Relaxed structures: P63/mmc NiSb(10-10) on P63/mmc MoTe2(0001)

4 cells of NiSb(10-10) on 7 of MoTe2(0001), with [1-21-3] along [1-100]; the film is strained by −0.1% and −4.5% in the plane and +2.4% along its normal. The learned potential PET-MAD placed the film on the substrate, for up to three pairs of terminations. DFT then relaxed up to 6 Å on each side of the interface, with the rest of the substrate held and the rest of the film rigid, and the same atoms of each slab alone.

The interface (28 Mo, 32 Ni, 32 Sb and 56 Te atoms), relaxed in r2SCAN+rVV10:
148
Lattice="0 6.1415 0 -12.4104 -3.0708 0 0 0 53.76" pbc="T T F"
Te -10.642 -2.047 6.659
Te -8.87 1.024 6.659
Te -5.324 1.024 6.659
Te -1.778 1.024 6.659
Te -7.097 4.094 6.659
Te -3.551 4.094 6.659
Te -0.005 4.094 6.659
Mo -8.872 -1.023 8.448
Mo -5.326 -1.023 8.448
Mo -10.644 2.048 8.448
Mo -7.099 2.048 8.448
Mo -3.553 2.048 8.448
Mo -0.007 2.048 8.448
Mo -1.78 5.119 8.448
Te -10.643 -2.047 10.242
Te -8.87 1.023 10.242
Te -5.325 1.024 10.242
Te -1.779 1.024 10.242
Te -7.098 4.094 10.242
Te -3.552 4.094 10.242
Te -0.006 4.094 10.242
Te -8.865 -1.024 13.72
Te -5.319 -1.024 13.72
Te -10.637 2.047 13.72
Te -7.092 2.047 13.72
Te -3.546 2.047 13.72
Te 0 2.047 13.72
Te -1.773 5.118 13.72
Mo -10.637 -2.047 15.515
Mo -8.865 1.024 15.515
Mo -5.319 1.024 15.515
Mo -1.773 1.024 15.515
Mo -7.092 4.094 15.515
Mo -3.546 4.094 15.515
Mo 0 4.094 15.515
Te -8.865 -1.024 17.311
Te -5.319 -1.024 17.311
Te -10.637 2.047 17.311
Te -7.092 2.047 17.311
Te -3.546 2.047 17.311
Te 0 2.047 17.311
Te -1.773 5.118 17.311
Te -10.637 -2.047 20.84
Te -8.865 1.024 20.84
Te -5.319 1.024 20.84
Te -1.773 1.024 20.84
Te -7.092 4.094 20.84
Te -3.546 4.094 20.84
Te 0 4.094 20.84
Mo -8.865 -1.024 22.635
Mo -5.319 -1.024 22.635
Mo -10.637 2.047 22.635
Mo -7.092 2.047 22.635
Mo -3.546 2.047 22.635
Mo 0 2.047 22.635
Mo -1.773 5.118 22.635
Te -10.637 -2.047 24.43
Te -8.865 1.024 24.43
Te -5.319 1.024 24.43
Te -1.773 1.024 24.43
Te -7.092 4.094 24.43
Te -3.546 4.094 24.43
Te 0 4.094 24.43
Te -8.892 -1.03 27.82
Te -5.329 -1.014 27.838
Te -7.112 2.055 27.799
Te -3.543 2.064 27.845
Te -10.663 2.04 27.857
Te -0.029 2.055 27.856
Te -1.78 5.133 27.852
Mo -10.659 -2.037 29.63
Mo -8.847 1.012 29.612
Mo -5.352 1.062 29.601
Mo -7.124 4.085 29.607
Mo -3.545 4.113 29.637
Mo -1.789 1.023 29.658
Mo -0.034 4.093 29.656
Te -8.877 -1.032 31.412
Te -5.351 -0.993 31.366
Te -10.622 2.035 31.391
Te -7.105 2.059 31.422
Te -3.586 2.061 31.415
Te -0.011 2.044 31.451
Te -1.794 5.127 31.471
Sb -8.307 0.48 34.64
Sb -2.087 2.007 34.642
Sb -11.426 2.775 34.657
Sb -5.233 4.254 34.655
Ni -7.542 -1.625 35.82
Ni -12.187 -1.283 35.848
Ni -1.341 -0.085 35.828
Ni -5.981 0.233 35.819
Ni -10.64 0.681 35.825
Ni -4.425 2.19 35.838
Ni -9.097 2.556 35.828
Ni -2.893 4.081 35.816
Sb -9.858 -1.448 36.842
Sb -3.662 0.063 36.846
Sb -6.765 2.371 36.83
Sb -0.563 3.922 36.838
Sb -6.761 -0.695 38.048
Sb -0.558 0.843 38.055
Sb -9.864 1.613 38.052
Sb -3.661 3.145 38.05
Ni -10.64 -2.417 39.204
Ni -4.435 -0.887 39.207
Ni -9.089 -0.5 39.204
Ni -2.884 1.031 39.201
Ni -7.536 1.419 39.199
Ni -12.191 1.802 39.203
Ni -1.335 2.958 39.199
Ni -5.989 3.335 39.203
Sb -11.416 -0.309 40.375
Sb -5.211 1.226 40.375
Sb -8.314 3.53 40.375
Sb -2.109 5.065 40.375
Sb -8.314 0.459 41.477
Sb -2.108 1.994 41.477
Sb -11.416 2.762 41.477
Sb -5.211 4.297 41.477
Ni -12.195 -1.272 42.648
Ni -5.99 0.264 42.648
Ni -9.092 2.567 42.648
Ni -2.887 4.102 42.648
Ni -7.534 -1.649 42.65
Ni -1.329 -0.114 42.65
Ni -10.636 0.654 42.65
Ni -4.431 2.189 42.65
Sb -9.863 -1.462 43.779
Sb -3.658 0.074 43.779
Sb -6.76 2.377 43.779
Sb -0.555 3.912 43.779
Sb -6.761 -0.694 45.002
Sb -0.556 0.842 45.002
Sb -9.864 1.609 45.002
Sb -3.659 3.145 45.002
Ni -10.646 -2.394 46.001
Ni -4.441 -0.858 46.001
Ni -9.086 -0.531 46.002
Ni -2.881 1.004 46.002
Ni -7.544 1.445 46.001
Ni -12.188 1.772 46.002
Ni -1.339 2.98 46.001
Ni -5.983 3.307 46.002
Sb -11.417 -0.313 47.22
Sb -5.212 1.222 47.22
Sb -8.314 3.525 47.22
Sb -2.109 5.06 47.22

The strained slab of P63/mmc NiSb(10-10) alone (32 Ni and 32 Sb atoms), relaxed in r2SCAN+rVV10:
64
Lattice="0 6.1415 0 -12.4104 -3.0708 0 0 0 25.6" pbc="T T F"
Sb -8.319 0.458 6.512
Sb -2.113 1.994 6.512
Sb -11.422 2.761 6.512
Sb -5.217 4.296 6.512
Ni -7.543 -1.626 7.71
Ni -12.198 -1.297 7.71
Ni -1.338 -0.09 7.71
Ni -5.993 0.238 7.709
Ni -10.646 0.677 7.71
Ni -4.44 2.212 7.71
Ni -9.096 2.541 7.709
Ni -2.891 4.077 7.709
Sb -9.871 -1.462 8.708
Sb -3.666 0.074 8.708
Sb -6.768 2.377 8.707
Sb -0.563 3.913 8.708
Sb -6.768 -0.694 9.936
Sb -0.563 0.842 9.936
Sb -9.871 1.61 9.936
Sb -3.666 3.145 9.936
Ni -10.646 -2.419 11.076
Ni -4.441 -0.883 11.076
Ni -9.095 -0.503 11.078
Ni -2.89 1.032 11.078
Ni -7.544 1.42 11.076
Ni -12.198 1.8 11.078
Ni -1.339 2.955 11.076
Ni -5.993 3.335 11.078
Sb -11.422 -0.31 12.247
Sb -5.217 1.226 12.247
Sb -8.32 3.529 12.247
Sb -2.115 5.064 12.247
Sb -8.319 0.458 13.35
Sb -2.114 1.994 13.35
Sb -11.422 2.761 13.35
Sb -5.217 4.297 13.35
Ni -7.54 -1.65 14.523
Ni -12.201 -1.272 14.52
Ni -1.334 -0.114 14.523
Ni -5.995 0.263 14.52
Ni -10.642 0.654 14.523
Ni -4.437 2.189 14.523
Ni -9.098 2.566 14.52
Ni -2.893 4.102 14.52
Sb -9.869 -1.462 15.651
Sb -3.664 0.073 15.651
Sb -6.766 2.376 15.651
Sb -0.561 3.912 15.651
Sb -6.767 -0.695 16.875
Sb -0.562 0.841 16.875
Sb -9.87 1.609 16.875
Sb -3.665 3.144 16.875
Ni -10.652 -2.394 17.873
Ni -4.447 -0.859 17.873
Ni -9.091 -0.532 17.874
Ni -2.886 1.004 17.874
Ni -7.55 1.444 17.873
Ni -12.194 1.771 17.874
Ni -1.344 2.979 17.873
Ni -5.989 3.307 17.874
Sb -11.423 -0.314 19.092
Sb -5.218 1.221 19.092
Sb -8.32 3.524 19.092
Sb -2.115 5.06 19.092
